Relaxed structures from a DFT study of F2 adsorbed on bare Rh(111)

They can include metastable forms and reference structures, such as a clean host or a free molecule. Learned potentials proposed many of the starting structures, and made any amorphous part.

A slab (F2Rh64), relaxed in r2SCAN+rVV10 with the first 32 atoms held:
66
Lattice="10.7142 0 0 -5.3571 9.2788 0 0 0 23" pbc="T T F"
Rh 0 1.546 5
Rh 2.679 1.546 5
Rh 5.357 1.546 5
Rh 8.036 1.546 5
Rh -1.339 3.866 5
Rh 1.339 3.866 5
Rh 4.018 3.866 5
Rh 6.696 3.866 5
Rh -2.679 6.186 5
Rh 0 6.186 5
Rh 2.679 6.186 5
Rh 5.357 6.186 5
Rh -4.018 8.506 5
Rh -1.339 8.506 5
Rh 1.339 8.506 5
Rh 4.018 8.506 5
Rh 1.339 0.773 7.187
Rh 4.018 0.773 7.187
Rh 6.696 0.773 7.187
Rh 9.375 0.773 7.187
Rh 0 3.093 7.187
Rh 2.679 3.093 7.187
Rh 5.357 3.093 7.187
Rh 8.036 3.093 7.187
Rh -1.339 5.413 7.187
Rh 1.339 5.413 7.187
Rh 4.018 5.413 7.187
Rh 6.696 5.413 7.187
Rh -2.679 7.732 7.187
Rh 0 7.732 7.187
Rh 2.679 7.732 7.187
Rh 5.357 7.732 7.187
Rh 5.355 0.003 9.323
Rh 4.017 2.323 9.332
Rh 6.693 2.319 9.334
Rh 9.369 2.315 9.328
Rh -0.004 4.649 9.334
Rh 2.675 4.64 9.324
Rh 5.353 4.639 9.335
Rh 8.03 4.638 9.331
Rh 1.335 6.962 9.325
Rh 6.693 6.957 9.33
Rh 5.352 9.275 9.329
Rh 1.337 2.339 9.366
Rh -1.321 6.949 9.365
Rh 3.991 6.943 9.375
Rh -2.658 9.262 9.369
Rh 2.652 9.265 9.373
Rh -0.01 1.537 11.485
Rh 2.664 1.549 11.488
Rh 5.348 1.587 11.479
Rh 8.043 1.552 11.486
Rh -1.373 3.844 11.481
Rh 1.337 3.826 11.505
Rh 4.037 3.859 11.483
Rh 6.695 3.873 11.49
Rh -2.714 6.177 11.487
Rh -0.044 6.157 11.484
Rh 2.709 6.191 11.509
Rh 5.361 6.19 11.492
Rh -4.026 8.502 11.487
Rh -1.361 8.537 11.528
Rh 4.021 8.511 11.491
Rh 1.339 8.552 11.52
F 1.378 5.383 13.058
F -0.009 8.222 13.137

A slab (F2Rh64), relaxed in r2SCAN+rVV10 with the first 32 atoms held:
66
Lattice="10.7142 0 0 -5.3571 9.2788 0 0 0 23" pbc="T T F"
Rh 0 1.546 5
Rh 2.679 1.546 5
Rh 5.357 1.546 5
Rh 8.036 1.546 5
Rh -1.339 3.866 5
Rh 1.339 3.866 5
Rh 4.018 3.866 5
Rh 6.696 3.866 5
Rh -2.679 6.186 5
Rh 0 6.186 5
Rh 2.679 6.186 5
Rh 5.357 6.186 5
Rh -4.018 8.506 5
Rh -1.339 8.506 5
Rh 1.339 8.506 5
Rh 4.018 8.506 5
Rh 1.339 0.773 7.187
Rh 4.018 0.773 7.187
Rh 6.696 0.773 7.187
Rh 9.375 0.773 7.187
Rh 0 3.093 7.187
Rh 2.679 3.093 7.187
Rh 5.357 3.093 7.187
Rh 8.036 3.093 7.187
Rh -1.339 5.413 7.187
Rh 1.339 5.413 7.187
Rh 4.018 5.413 7.187
Rh 6.696 5.413 7.187
Rh -2.679 7.732 7.187
Rh 0 7.732 7.187
Rh 2.679 7.732 7.187
Rh 5.357 7.732 7.187
Rh 2.676 0.001 9.322
Rh 8.034 0.002 9.329
Rh 4.015 2.323 9.334
Rh 6.695 2.321 9.327
Rh 9.373 2.322 9.329
Rh -0.001 4.643 9.325
Rh 2.677 4.641 9.327
Rh 5.354 4.642 9.333
Rh -4.019 6.962 9.322
Rh 1.337 6.96 9.326
Rh 1.34 2.35 9.371
Rh -2.681 4.664 9.368
Rh -1.317 6.947 9.36
Rh 3.992 6.945 9.371
Rh -5.333 9.266 9.365
Rh -0.022 9.269 9.368
Rh 8.035 1.548 11.485
Rh -0.016 1.551 11.488
Rh 2.681 1.571 11.483
Rh 5.361 1.556 11.488
Rh -1.365 3.845 11.485
Rh 1.333 3.837 11.507
Rh 4.045 3.852 11.483
Rh 6.691 3.86 11.488
Rh -2.696 6.154 11.504
Rh -0.01 6.192 11.495
Rh 2.703 6.208 11.507
Rh 5.339 6.173 11.484
Rh -4.052 8.526 11.503
Rh -1.319 8.539 11.504
Rh 1.346 8.54 11.485
Rh 4.007 8.519 11.488
F 1.319 5.426 13.068
F -2.714 7.755 13.062

A slab (F2Rh64), relaxed in rev-vdW-DF2 with the first 32 atoms held:
66
Lattice="10.7806 0 0 -5.3903 9.3363 0 0 0 23.1426" pbc="T T F"
Rh 0 1.556 5.031
Rh 2.696 1.556 5.031
Rh 5.39 1.556 5.031
Rh 8.086 1.556 5.031
Rh -1.347 3.89 5.031
Rh 1.347 3.89 5.031
Rh 4.043 3.89 5.031
Rh 6.737 3.89 5.031
Rh -2.696 6.224 5.031
Rh 0 6.224 5.031
Rh 2.696 6.224 5.031
Rh 5.39 6.224 5.031
Rh -4.043 8.559 5.031
Rh -1.347 8.559 5.031
Rh 1.347 8.559 5.031
Rh 4.043 8.559 5.031
Rh 1.347 0.778 7.232
Rh 4.043 0.778 7.232
Rh 6.737 0.778 7.232
Rh 9.433 0.778 7.232
Rh 0 3.112 7.232
Rh 2.696 3.112 7.232
Rh 5.39 3.112 7.232
Rh 8.086 3.112 7.232
Rh -1.347 5.447 7.232
Rh 1.347 5.447 7.232
Rh 4.043 5.447 7.232
Rh 6.738 5.447 7.232
Rh -2.696 7.78 7.232
Rh 0 7.78 7.232
Rh 2.696 7.78 7.232
Rh 5.39 7.78 7.232
Rh 2.693 0.001 9.385
Rh 8.083 0.003 9.389
Rh 4.04 2.337 9.393
Rh 6.737 2.336 9.389
Rh 9.43 2.336 9.389
Rh 1.347 2.362 9.427
Rh -2.698 4.692 9.425
Rh -0.002 4.671 9.388
Rh 2.693 4.67 9.39
Rh 5.387 4.671 9.393
Rh -4.044 7.005 9.385
Rh -1.328 6.992 9.42
Rh 1.345 7.004 9.388
Rh 4.019 6.99 9.427
Rh -5.368 9.324 9.421
Rh -0.022 9.328 9.425
Rh -0.015 1.56 11.559
Rh 2.698 1.578 11.555
Rh 5.395 1.566 11.56
Rh 8.085 1.558 11.558
Rh -1.371 3.869 11.556
Rh 1.342 3.861 11.577
Rh 4.067 3.877 11.555
Rh 6.733 3.884 11.56
Rh -2.712 6.193 11.572
Rh -0.009 6.231 11.565
Rh 2.72 6.246 11.577
Rh 5.374 6.212 11.555
Rh -4.076 8.578 11.574
Rh -1.328 8.591 11.573
Rh 1.355 8.591 11.555
Rh 4.033 8.572 11.559
F 1.327 5.46 13.166
F -2.729 7.802 13.159

A slab (F2Rh64), relaxed in vdW-DF2 with the first 32 atoms held:
66
Lattice="11.1738 0 0 -5.5869 9.6768 0 0 0 23.9867" pbc="T T F"
Rh 0 1.612 5.214
Rh 2.794 1.612 5.214
Rh 5.587 1.612 5.214
Rh 8.381 1.612 5.214
Rh -1.396 4.032 5.214
Rh 1.396 4.032 5.214
Rh 4.19 4.032 5.214
Rh 6.983 4.032 5.214
Rh -2.794 6.451 5.214
Rh 0 6.451 5.214
Rh 2.794 6.451 5.214
Rh 5.587 6.451 5.214
Rh -4.19 8.871 5.214
Rh -1.396 8.871 5.214
Rh 1.396 8.871 5.214
Rh 4.19 8.871 5.214
Rh 1.396 0.806 7.495
Rh 4.19 0.806 7.495
Rh 6.983 0.806 7.495
Rh 9.777 0.806 7.495
Rh 0 3.226 7.495
Rh 2.794 3.226 7.495
Rh 5.587 3.226 7.495
Rh 8.381 3.226 7.495
Rh -1.396 5.645 7.495
Rh 1.396 5.645 7.495
Rh 4.19 5.645 7.495
Rh 6.983 5.645 7.495
Rh -2.794 8.064 7.495
Rh 0 8.064 7.495
Rh 2.794 8.064 7.495
Rh 5.587 8.064 7.495
Rh 2.791 0 9.721
Rh 8.377 0.004 9.724
Rh 4.185 2.424 9.731
Rh 6.982 2.421 9.722
Rh 9.773 2.422 9.725
Rh -0.002 4.843 9.726
Rh 2.789 4.842 9.727
Rh 5.582 4.842 9.73
Rh -4.191 7.261 9.721
Rh 1.393 7.259 9.726
Rh 1.396 2.453 9.773
Rh -2.797 4.866 9.77
Rh -1.373 7.244 9.768
Rh 4.161 7.243 9.773
Rh -5.557 9.661 9.765
Rh -0.026 9.667 9.77
Rh -0.021 1.617 11.979
Rh 2.798 1.641 11.974
Rh 5.595 1.628 11.979
Rh 8.379 1.615 11.975
Rh -1.427 4.005 11.976
Rh 1.388 3.981 12.003
Rh 4.218 4.018 11.973
Rh 6.976 4.02 11.979
Rh -2.818 6.394 11.998
Rh 5.566 6.435 11.975
Rh -0.024 6.466 11.99
Rh 2.835 6.486 12.002
Rh -4.243 8.902 11.999
Rh -1.359 8.922 11.998
Rh 1.406 8.913 11.975
Rh 4.177 8.889 11.979
F 1.365 5.665 13.598
F -2.849 8.098 13.588

A slab (F2Rh64), relaxed in RPBE with the first 32 atoms held:
66
Lattice="10.8985 0 0 -5.4492 9.4384 0 0 0 23.3956" pbc="T T F"
Rh 0 1.573 5.086
Rh 2.725 1.573 5.086
Rh 5.449 1.573 5.086
Rh 8.174 1.573 5.086
Rh -1.362 3.933 5.086
Rh 1.362 3.933 5.086
Rh 4.087 3.933 5.086
Rh 6.811 3.933 5.086
Rh -2.725 6.292 5.086
Rh 0 6.292 5.086
Rh 2.725 6.292 5.086
Rh 5.449 6.292 5.086
Rh -4.087 8.652 5.086
Rh -1.362 8.652 5.086
Rh 1.362 8.652 5.086
Rh 4.087 8.652 5.086
Rh 1.362 0.786 7.311
Rh 4.087 0.786 7.311
Rh 6.811 0.786 7.311
Rh 9.536 0.786 7.311
Rh 0 3.146 7.311
Rh 2.725 3.146 7.311
Rh 5.449 3.146 7.311
Rh 8.174 3.146 7.311
Rh -1.362 5.506 7.311
Rh 1.362 5.506 7.311
Rh 4.087 5.506 7.311
Rh 6.811 5.506 7.311
Rh -2.725 7.865 7.311
Rh 0 7.865 7.311
Rh 2.725 7.865 7.311
Rh 5.449 7.865 7.311
Rh 2.721 0.001 9.484
Rh 8.171 0.003 9.488
Rh 1.361 2.391 9.528
Rh 4.083 2.364 9.492
Rh 6.81 2.362 9.487
Rh 9.533 2.362 9.488
Rh -2.728 4.745 9.526
Rh -0.002 4.723 9.488
Rh 2.722 4.721 9.49
Rh 5.445 4.722 9.492
Rh -4.089 7.082 9.484
Rh -1.342 7.068 9.522
Rh 1.359 7.081 9.488
Rh 4.06 7.066 9.528
Rh -5.425 9.425 9.523
Rh -0.024 9.43 9.526
Rh -0.016 1.578 11.68
Rh 2.727 1.598 11.676
Rh 5.453 1.584 11.682
Rh 8.172 1.575 11.68
Rh -1.389 3.911 11.678
Rh 1.355 3.904 11.701
Rh 4.112 3.919 11.677
Rh 6.805 3.926 11.682
Rh -2.743 6.263 11.697
Rh -0.008 6.298 11.689
Rh 2.748 6.315 11.701
Rh 5.43 6.28 11.677
Rh -4.12 8.672 11.697
Rh -1.345 8.685 11.697
Rh 1.369 8.688 11.677
Rh 4.076 8.666 11.68
F 1.338 5.522 13.338
F -2.767 7.892 13.331
